Relaxed structures: P4/mmm TiAl(101) on P3121 GaPO4(10-12)

5 cells of TiAl(101) on 1 of GaPO4(10-12), with [10-1] along [1-210]; the film is strained by −1.2% and −1.9% in the plane and +0.7% along its normal. The learned potential PET-MAD placed the film on the substrate, for up to three pairs of terminations. DFT then relaxed up to 6 Å on each side of the interface, with the rest of the substrate held and the rest of the film rigid, and the same atoms of each slab alone.

The interface (25 Al, 18 Ga, 72 O, 18 P and 25 Ti atoms), relaxed in r2SCAN+rVV10:
158
Lattice="4.8423 0 0 0 13.858 0 0 0 44.8" pbc="T T F"
O 4.545 3.395 6.906
O 3.987 0.604 8.032
O 1.042 12.638 8.016
P 3.883 3.861 8.121
O 4.039 5.474 8.229
O 2.362 3.64 8.306
O 3.94 10.271 8.57
P 0.245 13.81 8.722
Ga 0.553 11.266 9.066
Ga 1.339 2.66 9.41
O 1.285 0.82 9.451
O 4.514 3.381 9.483
Ga 3.363 6.279 9.608
O 3.338 8.084 9.597
P 3.199 9.589 9.722
O 1.724 10.024 9.742
O 4.498 12.77 9.946
O 1.719 5.833 10.249
O 3.863 10.054 11.048
O 1.839 2.99 11.181
O 4.416 5.927 11.475
P 1.1 6.368 11.529
O 1.146 7.889 11.531
Ga 3.556 13.248 11.464
O 3.6 1.192 11.553
O 1.867 12.585 11.732
P 2.663 2.225 12.196
Ga 0.152 9.248 12.244
O 1.787 5.778 12.761
O 3.561 3.264 12.918
Ga 3.517 5.095 12.937
O 1.246 10.503 12.929
P 1.093 12.027 12.941
O 4.468 12.459 12.86
O 1.773 1.484 13.217
O 4.077 8.337 13.514
O 1.656 12.543 14.268
O 4.194 5.538 14.566
Ga 1.096 1.927 14.846
P 3.514 8.853 14.841
O 1.139 3.758 14.865
O 2.047 8.421 14.923
O 3.668 10.377 14.854
O 4.245 1.305 15.073
P 0.236 4.78 15.56
Ga 2.65 11.709 15.56
O 4.245 8.256 16.048
O 2.047 1.139 16.198
P 3.514 0.708 16.279
O 1.139 5.802 16.256
Ga 1.096 7.633 16.275
O 3.668 13.041 16.267
O 4.194 4.022 16.555
O 1.656 10.875 16.853
O 4.077 1.223 17.607
O 1.773 8.076 17.904
Ga 3.517 4.465 18.184
O 3.561 6.296 18.203
P 1.093 11.391 18.18
O 1.246 12.915 18.192
O 4.468 10.96 18.261
O 1.823 3.843 18.411
Ga 0.229 0.389 18.899
P 2.657 7.318 18.899
O 1.823 10.794 19.387
O 4.468 3.677 19.536
O 1.246 1.721 19.605
P 1.093 3.246 19.618
O 3.561 8.34 19.594
Ga 3.517 10.171 19.613
O 1.773 6.56 19.894
O 4.077 13.413 20.191
O 1.656 3.761 20.945
O 4.194 10.614 21.242
P 3.514 0.071 21.518
O 3.668 1.595 21.531
Ga 1.096 7.004 21.523
O 1.139 8.834 21.542
O 2.041 13.5 21.643
O 4.251 6.449 21.872
P 0.277 9.883 22.209
Ga 2.591 2.908 22.279
O 4.23 13.29 22.733
O 3.583 4.273 22.926
O 2.026 6.271 22.902
O 1.19 10.9 22.9
P 3.484 5.801 23.044
Ga 1.095 12.728 22.987
O 4.245 9.152 23.236
O 1.179 2.268 23.253
O 4.002 6.202 24.429
O 3.911 2.133 24.615
P 0.565 2.53 24.64
O 1.585 12.828 24.747
O 2.079 8.654 24.908
Ga 3.671 9.55 24.855
O 0.721 3.998 25.069
O 3.534 11.307 25.321
O 1.274 1.604 25.639
P 2.66 12.497 25.755
Ga 4.22 5.034 25.974
O 4.732 8.649 26.09
O 3.534 13.679 26.141
P 1.396 8.447 26.24
Ga 3.028 1.873 26.298
O 1.751 7.122 26.964
O 1.996 12.146 27.153
O 1.982 9.489 27.272
Ti 3.206 13.758 28.34
Ti 3.167 5.35 28.403
Al 0.698 1.287 28.485
Al 0.704 3.982 28.518
Al 0.599 12.329 28.526
Al 0.588 6.737 28.552
Ti 3.075 8.132 28.556
Ti 3.042 10.94 28.595
Ti 3.143 2.648 28.736
Al 0.532 9.61 28.783
Ti 1.51 5.404 30.806
Ti 1.475 8.162 30.845
Al 3.922 12.345 30.834
Ti 1.512 13.712 30.797
Al 3.948 1.209 30.853
Ti 1.47 2.621 30.9
Al 3.949 4.054 30.864
Al 3.922 6.779 30.855
Al 3.876 9.561 30.907
Ti 1.469 10.977 30.876
Al 2.366 1.247 33.181
Ti 4.787 2.633 33.181
Al 2.366 4.019 33.181
Ti 4.787 5.405 33.181
Al 2.366 6.79 33.181
Ti 4.787 8.176 33.181
Al 2.366 9.562 33.181
Ti 4.787 10.948 33.181
Al 2.366 12.334 33.181
Ti 4.787 13.72 33.181
Al 0.785 1.247 35.508
Ti 3.206 2.631 35.481
Al 0.785 4.019 35.508
Ti 3.206 5.403 35.481
Al 0.785 6.79 35.508
Ti 3.206 8.175 35.481
Al 0.785 9.562 35.508
Ti 3.206 10.946 35.481
Al 0.785 12.334 35.508
Ti 3.206 13.718 35.481
Ti 1.62 2.629 37.778
Ti 1.62 5.401 37.778
Ti 1.62 8.173 37.778
Ti 1.62 10.944 37.778
Ti 1.62 13.716 37.778
Al 4.056 1.242 37.912
Al 4.056 4.013 37.912
Al 4.056 6.785 37.912
Al 4.056 9.557 37.912
Al 4.056 12.328 37.912

The slab of P3121 GaPO4(10-12) alone (18 Ga, 72 O and 18 P atoms), relaxed in r2SCAN+rVV10:
108
Lattice="4.8423 0 0 0 13.858 0 0 0 33.6" pbc="T T F"
O 4.545 3.395 6.627
O 1.042 12.638 7.737
O 3.987 0.604 7.753
P 3.883 3.861 7.842
O 4.039 5.474 7.95
O 2.362 3.64 8.027
O 3.94 10.271 8.291
P 0.245 13.81 8.443
Ga 0.553 11.266 8.787
Ga 1.339 2.66 9.131
O 1.285 0.82 9.172
O 4.514 3.381 9.204
Ga 3.363 6.279 9.329
O 3.338 8.084 9.318
P 3.199 9.589 9.443
O 1.724 10.024 9.463
O 4.498 12.77 9.667
O 1.719 5.833 9.97
O 3.863 10.054 10.769
O 1.839 2.99 10.902
O 4.416 5.927 11.196
P 1.1 6.368 11.25
Ga 3.556 13.248 11.185
O 3.6 1.192 11.274
O 1.146 7.889 11.252
O 1.867 12.585 11.453
P 2.663 2.225 11.917
Ga 0.152 9.248 11.964
O 1.787 5.778 12.482
O 3.561 3.264 12.639
O 1.246 10.503 12.649
O 4.468 12.459 12.581
Ga 3.517 5.095 12.657
P 1.093 12.027 12.662
O 1.773 1.484 12.938
O 4.077 8.337 13.235
O 1.656 12.543 13.989
O 4.194 5.538 14.286
Ga 1.096 1.927 14.567
O 1.139 3.758 14.586
O 2.047 8.421 14.644
P 3.514 8.853 14.562
O 3.668 10.377 14.575
O 4.245 1.305 14.793
P 0.236 4.78 15.281
Ga 2.65 11.709 15.281
O 4.245 8.256 15.769
O 2.047 1.139 15.919
P 3.514 0.708 16
O 1.139 5.802 15.977
Ga 1.096 7.633 15.996
O 3.668 13.041 15.988
O 4.194 4.022 16.276
O 1.656 10.875 16.574
O 4.077 1.223 17.327
O 1.773 8.076 17.625
Ga 3.517 4.465 17.905
O 3.561 6.296 17.924
P 1.093 11.391 17.901
O 1.246 12.915 17.913
O 4.468 10.96 17.982
O 1.823 3.843 18.132
Ga 0.229 0.389 18.62
P 2.657 7.318 18.62
O 1.823 10.794 19.107
O 1.246 1.721 19.326
P 1.093 3.246 19.339
O 4.468 3.677 19.257
O 3.561 8.34 19.315
Ga 3.517 10.171 19.334
O 1.773 6.56 19.615
O 4.077 13.413 19.912
O 1.656 3.761 20.666
O 4.194 10.614 20.963
P 3.514 0.071 21.239
Ga 1.096 7.004 21.244
O 3.668 1.595 21.252
O 1.139 8.834 21.262
O 4.214 6.308 21.405
O 2.067 13.526 21.447
Ga 2.55 2.808 21.933
P 0.317 9.955 21.976
O 4.407 13.406 22.348
O 1.382 10.957 22.411
O 3.594 4.168 22.616
P 3.545 5.682 22.626
O 2.008 6.117 22.688
Ga 1.186 12.709 22.906
O 4.344 9.38 23.122
O 1.431 2.048 23.185
O 4.172 6.216 23.907
O 2.675 13.24 24.194
O 2.033 8.496 24.438
O 4.147 2.188 24.55
P 0.799 2.531 24.508
Ga 1.011 5.813 24.504
O 0.269 12.305 24.531
O 1.047 4.018 24.657
Ga 3.602 9.366 24.85
P 3.726 12.412 25.112
Ga 3.028 0.935 25.3
O 3.146 11.062 25.427
O 1.486 1.785 25.671
O 4.783 8.426 25.83
P 1.456 8.187 25.881
O 1.595 6.591 25.962
O 3.752 13.438 26.296
O 2.251 8.882 26.899

The strained slab of P4/mmm TiAl(101) alone (25 Al and 25 Ti atoms), relaxed in r2SCAN+rVV10:
50
Lattice="4.8423 0 0 0 13.858 0 0 0 23.04" pbc="T T F"
Al 0.59 1.275 6.807
Al 0.59 4.047 6.806
Al 0.59 6.819 6.806
Al 0.59 9.59 6.807
Al 0.59 12.362 6.806
Ti 3.024 2.662 6.946
Ti 3.024 5.433 6.945
Ti 3.024 8.204 6.946
Ti 3.024 10.977 6.946
Ti 3.024 13.747 6.945
Al 3.878 1.276 9.194
Ti 1.447 2.662 9.203
Al 3.878 4.048 9.194
Ti 1.447 5.434 9.203
Al 3.878 6.819 9.194
Ti 1.447 8.206 9.203
Al 3.878 9.591 9.194
Ti 1.447 10.977 9.203
Al 3.878 12.363 9.194
Ti 1.448 13.749 9.203
Al 2.304 1.277 11.518
Ti 4.725 2.663 11.518
Al 2.304 4.049 11.518
Ti 4.725 5.434 11.518
Al 2.304 6.82 11.518
Ti 4.725 8.206 11.518
Al 2.304 9.592 11.518
Ti 4.725 10.978 11.518
Al 2.304 12.363 11.518
Ti 4.725 13.749 11.518
Al 0.723 1.277 13.845
Ti 3.144 2.661 13.818
Al 0.723 4.048 13.845
Ti 3.144 5.433 13.818
Al 0.723 6.82 13.845
Ti 3.144 8.204 13.818
Al 0.723 9.592 13.845
Ti 3.144 10.976 13.818
Al 0.723 12.363 13.845
Ti 3.144 13.748 13.818
Ti 1.558 2.659 16.115
Ti 1.558 5.431 16.115
Ti 1.558 8.202 16.115
Ti 1.558 10.974 16.115
Ti 1.558 13.745 16.115
Al 3.994 1.272 16.249
Al 3.994 4.043 16.249
Al 3.994 6.815 16.249
Al 3.994 9.586 16.249
Al 3.994 12.358 16.249
